Crystal record: K2ZnH2Br2 (P4/mmm)

This crystal was modelled from K2CaH2Br2 (P4/mmm; itself a randomly generated crystal) by replacing Ca by Zn.

r2SCAN+D3(BJ): meta-GGA DFT (VASP), gave the structure
HSE03: hybrid DFT (VASP), at the r2SCAN+D3(BJ) geometry
PBE+D3(BJ): plane-wave DFT (GPAW), relaxed for itself

Computing times, on virtual CPUs of a shared server
Method | k-points | One run
r2SCAN+D3(BJ) (VASP) | 6×6×3 | not given
PBE+D3(BJ) (GPAW) | 6×6×3 | 46 s on 2 CPUs
rSCAN (Quantum ESPRESSO) | 6×6×3 | not given
HSE03 (VASP) | 3×3×2 | not given
One run is the wall time to compute the 7-atom cell from scratch, at fixed geometry with those k-points, plus any analysis of its bands, orbitals and charges, which differs between methods.

A machine-learned potential finds that this structure, once disturbed, distorts and gains at least 143 meV per atom. The HSE03 k-mesh misses a band edge, which was reached by a step of 0.60 eV along the r2SCAN+D3(BJ) bands. The formation energy's elemental references include the Br2 molecule.

data_K2ZnH2Br2
_symmetry_space_group_name_H-M 'P4/mmm'
_symmetry_Int_Tables_number 123
_cell_length_a 4.218
_cell_length_b 4.218
_cell_length_c 9.04
_cell_angle_alpha 90
_cell_angle_beta 90
_cell_angle_gamma 90
loop_
_atom_site_label
_atom_site_fract_x
_atom_site_fract_y
_atom_site_fract_z
H1 0 0.5 0.5
K1 0.5 0.5 0.2941
Zn1 0 0 0.5
Br1 0 0 0.209

Property | Method and value
Band gap (eV) | r2SCAN+D3(BJ) gives 1.24, HSE03 gives 1.67, PBE+D3(BJ) gives 0.81
Formation energy (eV/atom) | r2SCAN+D3(BJ) gives −0.932, PBE+D3(BJ) gives −0.833
Volume per atom (Å³) | r2SCAN+D3(BJ) gives 22.98, PBE+D3(BJ) gives 22.77
Harmonic-mean electron mass (m_e) | r2SCAN+D3(BJ) gives 0.530, PBE+D3(BJ) gives 0.480

In r2SCAN+D3(BJ) the gap is indirect; the valence edge is mainly H s and Zn d; the conduction edge is mainly Zn s and Br p.

At 0 K, the machine-learned potential MACE-MPA-0+D3(BJ) finds it unstable against strain.